Relaxed point defects in MnCo7 (Fm-3m)

Each is one defect in a periodic cell, named by the atoms that it adds and removes. Nearby atoms may have rearranged, and its site needn't be the most stable one. Unless it was free, the lattice is the bulk crystal's, which may come from another functional.

One interstitial N atom (Co56Mn8N, net moment 126 μB), relaxed in r2SCAN with the lattice free:
65
Lattice="-7.1194 0 7.1165 0 7.1165 7.1165 0 7.1165 -7.1165" pbc="T T T"
Co -1.768 7.116 -5.347
Mn -0.008 3.569 -3.561
Co -1.768 5.33 -3.561
Mn -3.5 7.116 -3.561
Co 0 7.116 -3.561
Co -1.768 8.902 -3.561
Co -0.012 1.791 -1.769
Co -1.778 3.559 -1.779
Co -3.542 5.32 -1.765
Co -0.002 5.335 -1.779
Co -1.768 7.116 -1.775
Co -3.542 8.912 -1.765
Co -0.002 8.897 -1.779
Co -1.778 10.673 -1.779
Co -0.012 12.441 -1.769
Co -5.322 7.116 -1.685
Mn -0.008 0 0.009
Co -1.778 1.782 -0.002
Mn -3.553 3.558 -0.002
Co 0 3.558 -0.002
Co -5.338 5.332 0.007
Co -1.778 5.334 -0.003
Co -3.55 7.116 0.008
Mn -0.008 7.116 -0.014
Co -5.338 8.9 0.007
Co -1.778 8.898 -0.003
Mn -3.553 10.674 -0.002
Co 0 10.674 -0.002
Co -1.778 12.45 -0.002
Co -3.542 1.796 1.76
Co -0.002 1.781 1.774
Co -5.338 3.567 1.771
Co -1.778 3.557 1.774
Co -3.553 5.331 1.77
Co -0.012 5.325 1.764
Co -5.337 7.116 1.777
Co -1.788 7.116 1.763
Co -3.553 8.901 1.77
Co -0.012 8.907 1.764
Co -5.338 10.665 1.771
Co -1.778 10.675 1.774
Co -3.542 12.436 1.76
Co -0.002 12.451 1.774
Co -5.322 1.876 3.556
Mn -0.008 3.547 3.556
Co -3.55 3.569 3.556
Co -5.337 5.337 3.556
Co -1.788 5.323 3.556
Mn -3.541 7.116 3.556
Co -0.132 7.116 3.556
Co -5.337 8.895 3.556
Co -1.788 8.909 3.556
Co -3.55 10.663 3.556
Co -5.322 12.357 3.556
Co -5.338 3.567 5.34
Co -3.553 5.331 5.341
Co -5.337 7.116 5.334
Co -1.788 7.116 5.349
Co -3.553 8.901 5.341
Co -5.338 10.665 5.34
Co -5.338 5.332 7.105
Co -3.55 7.116 7.103
Co -5.338 8.9 7.105
Co -5.322 7.116 8.796
N -5.401 7.116 10.672
